Relaxed point defects in GaPtLu2 (Fm-3m)

Each is one defect in a periodic cell, named by the atoms that it adds and removes. Nearby atoms may have rearranged, and its site needn't be the most stable one. Unless it was free, the lattice is the bulk crystal's, which may come from another functional.

One Ga vacancy (Ga11Lu24Pt12), relaxed in r2SCAN:
47
Lattice="0 6.887 -6.887 0 -6.887 -6.887 -10.3306 0 10.3306" pbc="T T T"
Pt -0.101 0 -10.338
Ga -3.385 0 -10.245
Lu -1.734 -1.78 -8.606
Lu -1.734 1.78 -8.606
Pt -3.385 0 -7.111
Pt 0 -3.465 -6.887
Ga 0 0 -6.887
Pt 0 3.465 -6.887
Ga -3.449 -3.431 -6.777
Ga -3.449 3.431 -6.777
Lu -1.691 -5.214 -5.213
Lu -5.174 -1.659 -5.17
Lu -5.174 1.659 -5.17
Lu -1.691 5.214 -5.213
Lu -1.735 -1.673 -5.13
Lu -1.735 1.673 -5.13
Pt -3.416 -3.476 -3.718
Pt -3.416 3.476 -3.718
Ga 0 -3.444 -3.444
Ga 0 3.444 -3.444
Ga -3.546 0 -3.305
Pt -6.853 0 -3.24
Lu -5.165 -5.152 -1.722
Lu -5.165 -1.846 -1.722
Lu -8.618 -1.706 -1.743
Lu -1.712 -1.706 -1.7
Lu -8.618 1.706 -1.743
Lu -1.712 1.706 -1.7
Lu -5.165 1.846 -1.722
Lu -5.165 5.152 -1.722
Pt -3.477 0 -0.203
Ga -6.784 0 -0.139
Pt -6.915 -3.476 0.275
Pt -6.915 3.476 0.275
Lu -8.595 -1.673 1.686
Lu -5.156 -1.659 1.727
Lu -8.595 1.673 1.686
Lu -5.156 1.659 1.727
Lu -8.639 -5.214 1.769
Lu -8.639 5.214 1.769
Ga -6.881 -3.431 3.334
Ga -6.881 3.431 3.334
Pt -6.946 0 3.667
Lu -8.596 -1.78 5.162
Lu -8.596 1.78 5.162
Ga -6.945 0 6.802
Pt -10.229 0 6.894
